Relaxed point defects in Ge3N4 (P31c)

Each is one defect in a periodic cell, named by the atoms that it adds and removes. Nearby atoms may have rearranged, and its site needn't be the most stable one. Unless it was free, the lattice is the bulk crystal's, which may come from another functional.

B in place of one Ge atom (BGe35N48, charge -1), loosely relaxed in r2SCAN:
84
Lattice="4.1074 -7.1142 5.9397 -8.2148 0 5.9397 -4.1074 -7.1142 -5.9397" pbc="T T T"
N -4.097 -7.101 -4.174
N -2.84 -9.393 -2.666
N -6.741 -7.136 -2.691
N -2.792 -4.824 -2.703
N -1.093 -6.811 -1.367
N -5.912 -4.624 -1.396
N -1.213 -2.763 -1.362
N -1.828 -11.762 -1.32
N -5.299 -9.892 -1.317
N -9.304 -6.79 -1.346
N -4.115 -7.082 -1.225
Ge -5.843 -6.465 -1.223
Ge -2.697 -5.918 -1.219
Ge -3.749 -8.886 -1.103
Ge -1.465 -10.529 0.032
Ge -6.553 -10.165 0.001
Ge -8.426 -7.697 0.006
Ge -5.516 -3.497 0.002
Ge -2.414 -3.06 0.009
Ge -0.351 -7.728 0.063
N -6.677 -7.129 0.272
N -2.755 -4.855 0.269
N -2.742 -9.213 0.398
N -1.235 -11.484 1.596
N -5.944 -9.561 1.626
N -9.302 -7.455 1.623
N -5.3 -4.444 1.595
N -1.75 -2.44 1.625
B -2.708 -8.311 1.736
N -1.296 -7.54 1.651
Ge 0.345 -12.407 1.758
Ge -10.929 -8.314 1.795
Ge -5.705 -7.74 1.755
N -3.915 -7.267 1.754
Ge -3.697 -5.431 1.752
Ge -1.722 -0.603 1.775
N -4.095 -11.843 2.562
N -8.197 -4.763 2.571
N -0.033 -4.789 2.573
Ge -2.444 -11.064 2.914
Ge -0.342 -6.6 2.939
Ge -4.351 -13.629 2.962
Ge -5.524 -10.747 2.955
N -2.848 -9.259 3.008
Ge -8.417 -6.559 2.966
Ge -6.513 -4.096 2.953
Ge 1.625 -4.077 2.985
Ge -9.614 -3.643 2.954
Ge -1.416 -3.638 2.988
N -6.893 -11.964 3.245
N -6.66 -7.092 3.205
N 1.436 -7.118 3.247
N -6.908 -2.292 3.204
N -2.81 -4.833 3.252
N -5.299 -9.86 4.562
Ge -3.715 -8.879 4.606
N -1.126 -6.801 4.606
N -5.904 -4.678 4.605
Ge -6.817 -13.033 4.746
Ge 2.345 -6.492 4.741
Ge -2.734 -5.913 4.748
Ge -7.865 -1.799 4.722
N -4.128 -7.099 4.786
Ge -5.871 -6.52 4.769
N -8.215 -9.488 5.543
N -4.113 -2.371 5.53
N 0.018 -9.498 5.573
Ge -6.527 -10.148 5.913
Ge -0.257 -7.709 5.945
Ge -5.537 -3.474 5.947
N -2.763 -9.357 6.135
N -6.871 -11.947 6.214
N -6.803 -7.118 6.236
N 1.479 -7.126 6.219
N -2.822 -4.838 6.222
N -6.904 -2.258 6.214
N -5.868 -9.555 7.544
N -1.122 -7.424 7.557
N -5.351 -4.345 7.575
Ge -2.738 -8.314 7.668
Ge -5.872 -7.72 7.716
N -4.133 -7.114 7.734
Ge -3.784 -5.308 7.723
N -4.121 -7.104 10.68

B in place of one Ge atom (BGe35N48, charge +1, atomic moments summing to 1.5 μB), loosely relaxed in r2SCAN:
84
Lattice="4.1074 -7.1142 5.9397 -8.2148 0 5.9397 -4.1074 -7.1142 -5.9397" pbc="T T T"
N -4.094 -7.102 -4.138
N -2.838 -9.393 -2.653
N -6.735 -7.119 -2.692
N -2.792 -4.825 -2.694
N -1.091 -6.819 -1.367
N -5.908 -4.612 -1.4
N -1.215 -2.764 -1.362
N -1.837 -11.765 -1.324
N -5.307 -9.898 -1.318
N -9.3 -6.786 -1.349
N -4.114 -7.081 -1.159
Ge -5.861 -6.45 -1.218
Ge -2.677 -5.909 -1.212
Ge -3.762 -8.91 -1.106
Ge -1.455 -10.548 0.023
Ge -6.564 -10.167 -0.004
Ge -8.437 -7.7 0.003
Ge -0.333 -7.737 0.041
Ge -5.509 -3.491 0.003
Ge -2.41 -3.055 0.009
N -6.685 -7.123 0.269
N -2.748 -4.858 0.279
N -2.74 -9.219 0.401
N -1.228 -11.488 1.589
N -5.931 -9.566 1.616
N -9.301 -7.453 1.623
N -5.311 -4.443 1.592
N -1.755 -2.44 1.627
B -2.68 -8.308 1.709
N -1.291 -7.545 1.651
N -3.92 -7.269 1.732
Ge 0.355 -12.4 1.764
Ge -10.913 -8.322 1.803
Ge -5.751 -7.749 1.751
Ge -3.706 -5.387 1.759
Ge -1.732 -0.61 1.778
N -4.1 -11.828 2.553
N -8.198 -4.762 2.568
N -0.037 -4.784 2.563
Ge -2.434 -11.097 2.9
Ge -5.549 -10.755 2.948
Ge -4.349 -13.623 2.965
N -2.818 -9.247 2.995
Ge -8.42 -6.552 2.959
Ge -0.333 -6.58 2.954
Ge -6.52 -4.093 2.956
Ge 1.623 -4.078 2.98
Ge -9.611 -3.643 2.957
Ge -1.418 -3.635 2.983
N -6.905 -11.97 3.25
N -6.662 -7.092 3.208
N 1.436 -7.117 3.246
N -6.91 -2.288 3.207
N -2.805 -4.842 3.256
N -5.296 -9.867 4.551
Ge -3.725 -8.889 4.632
N -1.134 -6.821 4.602
N -5.901 -4.674 4.602
Ge -6.807 -13.033 4.75
N -4.129 -7.096 4.736
Ge 2.335 -6.49 4.744
Ge -7.866 -1.814 4.729
Ge -5.885 -6.506 4.771
Ge -2.718 -5.906 4.758
N -8.212 -9.497 5.542
N -4.117 -2.37 5.527
N 0.021 -9.498 5.57
Ge -6.518 -10.154 5.918
Ge -0.251 -7.711 5.948
Ge -5.541 -3.47 5.946
N -2.755 -9.348 6.136
N -6.871 -11.95 6.215
N -6.797 -7.126 6.237
N 1.482 -7.125 6.223
N -2.825 -4.84 6.228
N -6.906 -2.254 6.222
N -5.863 -9.561 7.543
N -1.117 -7.411 7.556
N -5.359 -4.342 7.572
Ge -2.722 -8.313 7.678
Ge -5.88 -7.733 7.721
N -4.135 -7.113 7.712
Ge -3.795 -5.294 7.726
N -4.122 -7.107 10.677

B in place of one Ge atom (BGe35N48, charge +3), loosely relaxed in r2SCAN:
84
Lattice="4.1074 -7.1142 5.9397 -8.2148 0 5.9397 -4.1074 -7.1142 -5.9397" pbc="T T T"
N -4.104 -7.101 -4.14
N -2.7 -9.34 -2.657
N -6.723 -7.129 -2.709
N -2.83 -4.839 -2.702
N -5.842 -4.659 -1.465
N -9.288 -6.766 -1.381
N -1.123 -6.827 -1.365
N -5.337 -9.878 -1.347
Ge -3.816 -8.921 -1.278
N -1.225 -2.729 -1.321
N -1.672 -11.774 -1.225
N -4.12 -7.133 -1.151
Ge -5.87 -6.49 -1.214
Ge -2.739 -5.916 -1.199
Ge -5.526 -3.488 -0.053
B -1.399 -11.061 -0.048
Ge -6.561 -10.159 -0.004
N -1.366 -9.517 0.022
Ge -8.471 -7.702 -0.023
Ge -2.44 -3.041 0.014
Ge -0.324 -7.619 0.067
N -2.586 -9.128 0.239
N -6.749 -7.09 0.263
N -2.797 -4.835 0.264
N -1.23 -11.485 1.361
N -5.781 -9.542 1.563
N -9.347 -7.389 1.576
N -5.371 -4.351 1.582
N -1.745 -2.445 1.615
Ge 0.365 -12.421 1.728
Ge -5.856 -7.711 1.745
N -1.109 -7.236 1.653
Ge -10.922 -8.304 1.759
N -4.145 -7.04 1.806
Ge -3.785 -5.238 1.77
Ge -1.727 -0.618 1.763
Ge -2.693 -8.098 1.864
N -4.071 -11.872 2.495
N -8.233 -4.756 2.578
N 0.079 -4.69 2.719
Ge -2.403 -11.175 2.837
Ge -4.336 -13.657 2.93
Ge -5.497 -10.779 2.886
Ge -8.468 -6.552 2.945
Ge -0.197 -6.464 3.039
Ge -6.55 -4.078 2.972
Ge -1.406 -3.633 2.966
N -2.743 -9.374 3.146
Ge 1.76 -4.025 3.053
Ge -9.63 -3.663 3.072
N -6.893 -11.938 3.211
N -6.764 -7.182 3.236
N 1.519 -7.102 3.243
N -2.782 -4.821 3.235
N -6.907 -2.29 3.239
N -5.249 -9.873 4.518
N -1.138 -6.836 4.576
N -5.928 -4.721 4.609
Ge -6.8 -13.048 4.67
Ge -3.677 -8.878 4.674
N -4.104 -7.107 4.718
Ge -5.862 -6.561 4.712
Ge -2.714 -5.893 4.733
Ge -7.85 -1.813 4.749
Ge 2.407 -6.541 4.761
N 0.002 -9.485 5.539
N -4.127 -2.384 5.573
Ge -0.249 -7.704 5.933
Ge -5.544 -3.511 5.962
N -6.892 -11.926 6.146
Ge -5.918 -10.441 6.059
N -6.742 -7.375 6.135
N -2.828 -9.431 6.188
N 1.48 -7.112 6.216
N -2.79 -4.836 6.21
N -6.906 -2.293 6.232
N -1.118 -7.436 7.536
N -5.878 -9.598 7.627
N -5.339 -4.401 7.582
Ge -2.707 -8.339 7.697
Ge -5.829 -7.743 7.715
N -4.105 -7.14 7.685
Ge -3.758 -5.335 7.687
N -4.076 -7.117 10.703

B in place of one Ge atom (BGe35N48, atomic moments summing to 0.7 μB), loosely relaxed in r2SCAN:
84
Lattice="4.1074 -7.1142 5.9397 -8.2148 0 5.9397 -4.1074 -7.1142 -5.9397" pbc="T T T"
N -4.098 -7.107 -4.093
N -6.737 -7.126 -2.679
N -2.794 -4.831 -2.684
N -2.831 -9.396 -2.648
N -1.097 -6.817 -1.364
N -5.909 -4.626 -1.395
N -1.213 -2.764 -1.356
N -1.821 -11.769 -1.317
N -5.304 -9.887 -1.321
N -9.312 -6.793 -1.347
Ge -5.862 -6.46 -1.202
Ge -2.682 -5.91 -1.196
Ge -3.744 -8.914 -1.093
N -4.114 -7.085 -1.082
Ge -1.447 -10.547 0.037
Ge -6.559 -10.175 -0.008
Ge -8.45 -7.707 0.003
Ge -5.519 -3.487 -0.005
Ge -2.415 -3.046 0.011
Ge -0.334 -7.734 0.052
N -6.701 -7.127 0.281
N -2.754 -4.846 0.285
N -2.741 -9.24 0.406
N -1.226 -11.486 1.607
N -5.924 -9.576 1.614
N -9.31 -7.456 1.625
N -1.282 -7.53 1.64
N -5.312 -4.431 1.594
N -1.753 -2.438 1.63
B -2.659 -8.335 1.734
N -3.922 -7.27 1.739
Ge 0.348 -12.411 1.775
Ge -10.928 -8.323 1.808
Ge -5.77 -7.763 1.758
Ge -3.706 -5.369 1.765
Ge -1.727 -0.605 1.788
N -4.1 -11.849 2.557
N -8.204 -4.76 2.568
N -0.025 -4.788 2.57
Ge -2.449 -11.081 2.909
Ge -0.329 -6.597 2.94
Ge -4.354 -13.633 2.967
Ge -5.529 -10.759 2.958
N -2.829 -9.262 3.023
Ge -8.435 -6.55 2.963
Ge -6.525 -4.089 2.956
Ge 1.633 -4.082 2.99
Ge -9.621 -3.641 2.961
Ge -1.403 -3.636 2.984
N -6.898 -11.972 3.248
N -6.678 -7.097 3.209
N 1.444 -7.122 3.248
N -6.914 -2.289 3.214
N -2.801 -4.832 3.258
N -5.306 -9.864 4.562
Ge -3.72 -8.9 4.614
N -1.12 -6.81 4.602
N -5.899 -4.676 4.598
N -4.127 -7.099 4.664
Ge 2.345 -6.497 4.748
Ge -2.716 -5.915 4.749
Ge -7.867 -1.802 4.734
Ge -6.823 -13.037 4.753
Ge -5.879 -6.513 4.763
N -8.212 -9.494 5.537
N -4.116 -2.377 5.528
N 0.017 -9.495 5.569
Ge -6.529 -10.158 5.921
Ge -0.252 -7.708 5.948
Ge -5.542 -3.478 5.95
N -2.771 -9.357 6.14
N -6.88 -11.955 6.223
N -6.788 -7.127 6.23
N 1.484 -7.129 6.228
N -2.824 -4.847 6.22
N -6.905 -2.259 6.225
N -5.872 -9.561 7.548
N -1.118 -7.431 7.56
N -5.351 -4.349 7.576
Ge -2.732 -8.318 7.676
Ge -5.869 -7.727 7.718
N -4.13 -7.118 7.679
Ge -3.786 -5.31 7.724
N -4.123 -7.109 10.691

B in place of one Ge atom (BGe35N48, charge +2, atomic moments summing to 0.7 μB), loosely relaxed in r2SCAN:
84
Lattice="4.1074 -7.1142 5.9397 -8.2148 0 5.9397 -4.1074 -7.1142 -5.9397" pbc="T T T"
N -4.101 -7.099 -4.162
N -2.721 -9.345 -2.672
N -6.733 -7.137 -2.711
N -2.833 -4.832 -2.705
N -5.856 -4.656 -1.459
N -9.293 -6.767 -1.381
N -1.125 -6.804 -1.37
N -5.305 -9.863 -1.333
N -1.226 -2.731 -1.317
N -1.672 -11.754 -1.202
Ge -3.767 -8.894 -1.239
N -4.13 -7.111 -1.169
Ge -5.863 -6.489 -1.228
Ge -2.748 -5.913 -1.204
N -1.3 -9.487 -0.075
B -1.385 -11.007 -0.022
Ge -6.545 -10.154 -0.007
Ge -8.467 -7.702 -0.024
Ge -0.35 -7.685 0.033
Ge -5.532 -3.498 -0.044
Ge -2.441 -3.04 0.023
N -2.596 -9.191 0.237
N -6.744 -7.091 0.256
N -2.796 -4.834 0.266
N -1.237 -11.492 1.379
N -5.795 -9.537 1.572
N -9.344 -7.391 1.575
N -1.107 -7.285 1.641
N -5.362 -4.364 1.592
N -1.741 -2.442 1.622
Ge 0.341 -12.412 1.733
Ge -5.843 -7.702 1.741
Ge -10.926 -8.303 1.759
Ge -2.695 -8.165 1.826
N -4.126 -7.059 1.809
Ge -3.771 -5.26 1.771
Ge -1.723 -0.612 1.763
N -4.075 -11.869 2.5
N -8.23 -4.751 2.576
N 0.079 -4.697 2.715
Ge -2.398 -11.172 2.832
Ge -4.339 -13.653 2.928
Ge -5.495 -10.775 2.889
Ge -8.472 -6.546 2.947
Ge -0.212 -6.475 3.019
Ge -6.546 -4.08 2.976
Ge -1.39 -3.62 2.982
Ge 1.76 -4.023 3.069
Ge -9.632 -3.665 3.073
N -6.892 -11.937 3.213
N -2.748 -9.381 3.169
N -6.761 -7.171 3.229
N 1.516 -7.084 3.241
N -2.773 -4.814 3.238
N -6.906 -2.288 3.243
N -5.253 -9.871 4.523
N -1.139 -6.836 4.572
N -5.928 -4.723 4.616
Ge -6.805 -13.044 4.676
Ge -3.674 -8.876 4.68
N -4.109 -7.104 4.74
Ge -5.868 -6.568 4.719
Ge -2.719 -5.894 4.731
Ge -7.854 -1.806 4.749
Ge 2.399 -6.516 4.769
N -0.004 -9.491 5.551
N -4.12 -2.385 5.571
Ge -0.255 -7.707 5.931
Ge -5.54 -3.509 5.965
Ge -5.945 -10.42 6.058
N -6.756 -7.408 6.121
N -6.893 -11.922 6.153
N -2.832 -9.435 6.199
N 1.479 -7.135 6.207
N -2.787 -4.833 6.208
N -6.898 -2.285 6.224
N -1.126 -7.433 7.535
N -5.87 -9.591 7.633
N -5.339 -4.398 7.588
Ge -2.715 -8.338 7.698
Ge -5.841 -7.733 7.711
N -4.111 -7.136 7.696
Ge -3.757 -5.331 7.687
N -4.084 -7.11 10.694

Ga in place of one Ge atom (GaGe35N48, charge +1, atomic moments summing to 1.5 μB), relaxed in r2SCAN:
84
Lattice="4.1074 -7.1142 5.9397 -8.2148 0 5.9397 -4.1074 -7.1142 -5.9397" pbc="T T T"
N -4.109 -7.121 -4.105
N -2.779 -9.388 -2.691
N -6.731 -7.118 -2.69
N -2.798 -4.848 -2.685
N -1.727 -11.797 -1.384
N -5.354 -9.854 -1.38
N -9.326 -6.801 -1.369
N -1.114 -6.806 -1.368
N -5.857 -4.689 -1.358
N -1.232 -2.754 -1.359
Ge -3.766 -8.952 -1.193
Ge -5.852 -6.511 -1.189
Ge -2.71 -5.914 -1.183
N -4.106 -7.13 -1.089
Ge -1.446 -10.617 -0.006
Ge -6.552 -10.164 -0.02
Ge -8.477 -7.703 -0.014
Ge -0.232 -7.671 -0.01
Ge -5.538 -3.467 -0.021
Ge -2.447 -3.043 -0.011
N -2.819 -9.445 0.266
N -6.753 -7.107 0.277
N -2.794 -4.837 0.285
N -1.229 -11.489 1.608
N -5.88 -9.557 1.597
N -9.332 -7.423 1.601
N -1.062 -7.406 1.597
N -5.342 -4.316 1.608
N -1.772 -2.438 1.599
Ge 0.342 -12.426 1.778
Ge -10.925 -8.315 1.771
Ga -2.695 -8.326 1.786
Ge -5.883 -7.729 1.77
N -4.145 -7.084 1.8
Ge -3.789 -5.265 1.775
Ge -1.74 -0.609 1.772
N -4.101 -11.858 2.575
N -8.223 -4.736 2.571
N 0.01 -4.731 2.586
Ge -1.424 -3.629 2.95
Ge -4.352 -13.646 2.962
Ge -2.427 -11.18 2.976
Ge -5.527 -10.749 2.953
Ge -8.479 -6.518 2.954
Ge -0.224 -6.526 2.958
Ge 1.689 -4.067 2.957
Ge -6.556 -4.049 2.956
Ge -9.646 -3.635 2.971
N -6.901 -11.953 3.238
N -6.76 -7.13 3.249
N 1.504 -7.11 3.237
N -2.794 -4.833 3.239
N -2.765 -9.411 3.293
N -6.904 -2.263 3.255
N -5.358 -9.859 4.572
N -4.101 -7.118 4.645
N -1.091 -6.792 4.571
N -5.881 -4.671 4.563
Ge -6.817 -13.027 4.736
Ge -3.763 -8.948 4.742
Ge -5.848 -6.497 4.717
Ge 2.383 -6.511 4.739
Ge -2.691 -5.911 4.725
Ge -7.88 -1.811 4.748
N -0.005 -9.479 5.53
N -4.115 -2.372 5.538
N -8.225 -9.484 5.574
Ge -6.539 -10.174 5.946
Ge -0.241 -7.695 5.928
Ge -5.532 -3.483 5.924
N -6.9 -11.962 6.219
N -2.815 -9.394 6.232
N -6.702 -7.127 6.192
N 1.487 -7.107 6.213
N -2.794 -4.844 6.202
N -6.908 -2.282 6.222
N -1.102 -7.427 7.543
N -5.332 -4.365 7.535
N -5.888 -9.556 7.556
Ge -2.702 -8.312 7.717
Ge -5.834 -7.725 7.702
N -4.097 -7.113 7.665
Ge -3.762 -5.304 7.701
N -4.099 -7.116 10.701

Ga in place of one Ge atom (GaGe35N48, atomic moments summing to 0.7 μB), relaxed in r2SCAN:
84
Lattice="4.1074 -7.1142 5.9397 -8.2148 0 5.9397 -4.1074 -7.1142 -5.9397" pbc="T T T"
N -4.109 -7.118 -4.087
N -2.783 -9.382 -2.688
N -6.736 -7.125 -2.689
N -2.795 -4.851 -2.686
N -1.717 -11.793 -1.375
N -5.361 -9.834 -1.384
N -9.332 -6.807 -1.369
N -1.106 -6.804 -1.363
N -5.859 -4.692 -1.361
N -1.229 -2.756 -1.363
Ge -3.753 -8.957 -1.174
Ge -5.851 -6.514 -1.192
Ge -2.701 -5.918 -1.182
N -4.104 -7.128 -1.071
Ge -1.438 -10.594 -0.001
Ge -6.551 -10.166 -0.024
Ge -8.481 -7.707 -0.014
Ge -0.242 -7.695 0.006
Ge -5.538 -3.467 -0.027
Ge -2.445 -3.038 -0.013
N -2.837 -9.464 0.284
N -6.757 -7.109 0.275
N -2.8 -4.829 0.276
N -1.23 -11.495 1.607
N -5.902 -9.563 1.603
N -9.334 -7.427 1.602
N -1.084 -7.374 1.586
N -5.336 -4.317 1.606
N -1.769 -2.435 1.597
Ge 0.339 -12.423 1.776
Ge -10.932 -8.319 1.777
Ga -2.677 -8.333 1.786
Ge -5.882 -7.734 1.766
N -4.144 -7.09 1.788
Ge -3.779 -5.271 1.771
Ge -1.739 -0.606 1.773
N -4.101 -11.859 2.58
N -8.22 -4.74 2.57
N 0.016 -4.725 2.595
Ge -0.231 -6.524 2.934
Ge -4.356 -13.64 2.963
Ge -2.429 -11.169 2.969
Ge -5.524 -10.752 2.959
Ge -8.479 -6.524 2.958
Ge -6.553 -4.055 2.956
Ge 1.688 -4.059 2.973
Ge -9.644 -3.637 2.963
Ge -1.414 -3.627 2.953
N -6.895 -11.964 3.234
N -6.753 -7.122 3.243
N 1.502 -7.105 3.235
N -2.797 -4.824 3.239
N -2.738 -9.405 3.304
N -6.904 -2.266 3.253
N -5.35 -9.866 4.576
N -4.098 -7.121 4.634
N -1.081 -6.774 4.569
N -5.885 -4.675 4.569
Ge -6.823 -13.028 4.74
Ge -3.759 -8.954 4.73
Ge -5.845 -6.506 4.721
Ge 2.382 -6.502 4.735
Ge -2.692 -5.914 4.719
Ge -7.878 -1.807 4.747
N -0.005 -9.475 5.531
N -4.118 -2.376 5.538
N -8.224 -9.486 5.551
Ge -6.558 -10.163 5.932
Ge -0.243 -7.689 5.923
Ge -5.537 -3.485 5.93
N -6.891 -11.962 6.222
N -2.815 -9.395 6.232
N -6.704 -7.135 6.191
N 1.488 -7.11 6.21
N -2.802 -4.846 6.197
N -6.91 -2.28 6.219
N -5.885 -9.559 7.549
N -1.1 -7.431 7.544
N -5.333 -4.361 7.544
Ge -2.704 -8.313 7.714
Ge -5.835 -7.728 7.702
N -4.099 -7.115 7.663
Ge -3.764 -5.306 7.702
N -4.102 -7.117 10.706

Al in place of one Ge atom (AlGe35N48, charge +1, atomic moments summing to 1.5 μB), loosely relaxed in r2SCAN:
84
Lattice="4.1074 -7.1142 5.9397 -8.2148 0 5.9397 -4.1074 -7.1142 -5.9397" pbc="T T T"
N -4.108 -7.117 -4.127
N -2.789 -9.39 -2.692
N -6.732 -7.121 -2.692
N -2.799 -4.845 -2.688
N -1.749 -11.791 -1.377
N -5.344 -9.867 -1.368
N -9.323 -6.801 -1.363
N -1.106 -6.805 -1.363
N -5.866 -4.676 -1.364
N -1.231 -2.758 -1.358
Ge -3.762 -8.951 -1.185
Ge -5.853 -6.502 -1.198
Ge -2.703 -5.915 -1.19
N -4.107 -7.124 -1.132
Ge -1.448 -10.603 -0.009
Ge -6.552 -10.163 -0.014
Ge -8.467 -7.701 -0.009
Ge -0.247 -7.682 0.007
Ge -5.531 -3.475 -0.012
Ge -2.443 -3.048 -0.007
N -2.789 -9.387 0.279
N -6.739 -7.108 0.275
N -2.799 -4.841 0.28
N -1.234 -11.485 1.602
N -5.895 -9.555 1.604
N -9.324 -7.429 1.607
N -1.094 -7.435 1.612
N -5.34 -4.337 1.609
N -1.775 -2.44 1.605
Ge 0.339 -12.418 1.775
Ge -10.921 -8.316 1.775
Al -2.691 -8.319 1.776
Ge -5.853 -7.724 1.767
N -4.108 -7.112 1.791
Ge -3.782 -5.292 1.774
Ge -1.742 -0.613 1.771
N -4.103 -11.855 2.576
N -8.219 -4.741 2.572
N 0.002 -4.736 2.57
Ge -0.239 -6.528 2.947
Ge -4.353 -13.644 2.965
Ge -2.431 -11.163 2.968
Ge -5.532 -10.746 2.952
Ge -8.466 -6.526 2.959
Ge -6.551 -4.058 2.959
Ge 1.675 -4.068 2.957
Ge -9.641 -3.638 2.968
Ge -1.424 -3.634 2.955
N -6.901 -11.956 3.241
N -2.802 -9.389 3.24
N -6.738 -7.119 3.243
N 1.493 -7.11 3.238
N -2.801 -4.834 3.243
N -6.906 -2.268 3.248
N -5.347 -9.871 4.576
N -1.092 -6.79 4.573
N -5.882 -4.67 4.572
Ge -6.814 -13.027 4.74
Ge -3.758 -8.948 4.729
N -4.103 -7.117 4.699
Ge -5.853 -6.497 4.73
Ge 2.372 -6.504 4.739
Ge -2.691 -5.909 4.732
Ge -7.879 -1.814 4.745
N -0.002 -9.482 5.535
N -4.113 -2.37 5.535
N -8.222 -9.486 5.561
Ge -6.54 -10.171 5.943
Ge -0.244 -7.696 5.927
Ge -5.531 -3.478 5.927
N -6.898 -11.961 6.219
N -2.802 -9.389 6.219
N -6.714 -7.129 6.201
N 1.486 -7.111 6.213
N -2.796 -4.843 6.208
N -6.905 -2.275 6.219
N -1.102 -7.424 7.545
N -5.335 -4.36 7.54
N -5.883 -9.559 7.554
Ge -2.7 -8.316 7.712
Ge -5.842 -7.729 7.707
N -4.101 -7.113 7.684
Ge -3.766 -5.297 7.705
N -4.104 -7.115 10.691

Al in place of one Ge atom (AlGe35N48, atomic moments summing to 0.8 μB), loosely relaxed in r2SCAN:
84
Lattice="4.1074 -7.1142 5.9397 -8.2148 0 5.9397 -4.1074 -7.1142 -5.9397" pbc="T T T"
N -4.108 -7.114 -4.11
N -2.796 -9.388 -2.695
N -6.737 -7.128 -2.69
N -2.798 -4.846 -2.689
N -1.747 -11.788 -1.368
N -5.344 -9.858 -1.368
N -9.326 -6.805 -1.365
N -1.1 -6.802 -1.358
N -5.87 -4.677 -1.364
N -1.228 -2.76 -1.36
Ge -3.749 -8.953 -1.173
Ge -5.852 -6.502 -1.2
Ge -2.698 -5.917 -1.189
N -4.106 -7.122 -1.126
Ge -1.439 -10.584 -0.003
Ge -6.549 -10.165 -0.016
Ge -8.47 -7.705 -0.01
Ge -0.257 -7.704 0.019
Ge -5.531 -3.474 -0.014
Ge -2.442 -3.044 -0.009
N -2.791 -9.39 0.285
N -6.741 -7.111 0.272
N -2.803 -4.835 0.276
N -1.237 -11.487 1.605
N -5.908 -9.558 1.609
N -9.324 -7.431 1.608
N -1.106 -7.422 1.611
N -5.336 -4.336 1.61
N -1.77 -2.439 1.604
Ge 0.334 -12.414 1.774
Ge -10.927 -8.317 1.776
Al -2.682 -8.326 1.777
Ge -5.85 -7.728 1.764
N -4.107 -7.116 1.778
Ge -3.776 -5.297 1.772
Ge -1.739 -0.61 1.773
N -4.105 -11.86 2.575
N -8.219 -4.745 2.572
N 0.006 -4.736 2.577
Ge -0.241 -6.534 2.933
Ge -4.355 -13.64 2.962
Ge -2.438 -11.155 2.965
Ge -5.525 -10.748 2.96
Ge -8.467 -6.531 2.964
Ge -6.551 -4.061 2.96
Ge 1.676 -4.065 2.967
Ge -9.641 -3.638 2.963
Ge -1.416 -3.632 2.958
N -6.898 -11.961 3.24
N -2.802 -9.388 3.243
N -6.734 -7.111 3.236
N 1.496 -7.106 3.237
N -2.801 -4.828 3.243
N -6.907 -2.27 3.245
N -5.343 -9.871 4.579
N -1.084 -6.777 4.574
N -5.885 -4.674 4.575
Ge -6.818 -13.027 4.743
Ge -3.756 -8.949 4.72
N -4.101 -7.118 4.685
Ge -5.85 -6.506 4.733
Ge 2.375 -6.499 4.738
Ge -2.694 -5.913 4.727
Ge -7.878 -1.808 4.742
N -8.218 -9.488 5.542
N -0.002 -9.479 5.536
N -4.114 -2.373 5.534
Ge -6.553 -10.163 5.931
Ge -0.244 -7.692 5.926
Ge -5.534 -3.48 5.931
N -6.89 -11.961 6.224
N -2.801 -9.389 6.217
N -6.718 -7.132 6.201
N 1.488 -7.114 6.212
N -2.801 -4.844 6.204
N -6.906 -2.273 6.215
N -5.881 -9.559 7.549
N -1.102 -7.431 7.546
N -5.335 -4.359 7.545
Ge -2.705 -8.314 7.708
Ge -5.84 -7.728 7.705
N -4.102 -7.114 7.683
Ge -3.766 -5.302 7.706
N -4.105 -7.114 10.702
